Relaxed structures from a DFT study of gaseous TeS; name: tellurium monosulfide

They can include metastable forms and fragments. An ion may have rearranged or come apart. Learned potentials proposed many of the starting structures.

The neutral form of TeS (1 S and 1 Te atoms, triplet), relaxed in ωB97X-D3(BJ):
2
pbc="F F F"
Te -0.816 0.19 0.711
S 0.816 -0.19 -0.711

The cation of TeS (1 S and 1 Te atoms, charge +1, doublet), relaxed in ωB97X-D3(BJ):
2
pbc="F F F"
Te -0.779 0.184 0.698
S 0.779 -0.184 -0.698

The anion of TeS (1 S and 1 Te atoms, charge -1, doublet), relaxed in ωB97X-D3(BJ):
2
pbc="F F F"
Te -0.847 0.183 0.757
S 0.847 -0.183 -0.757
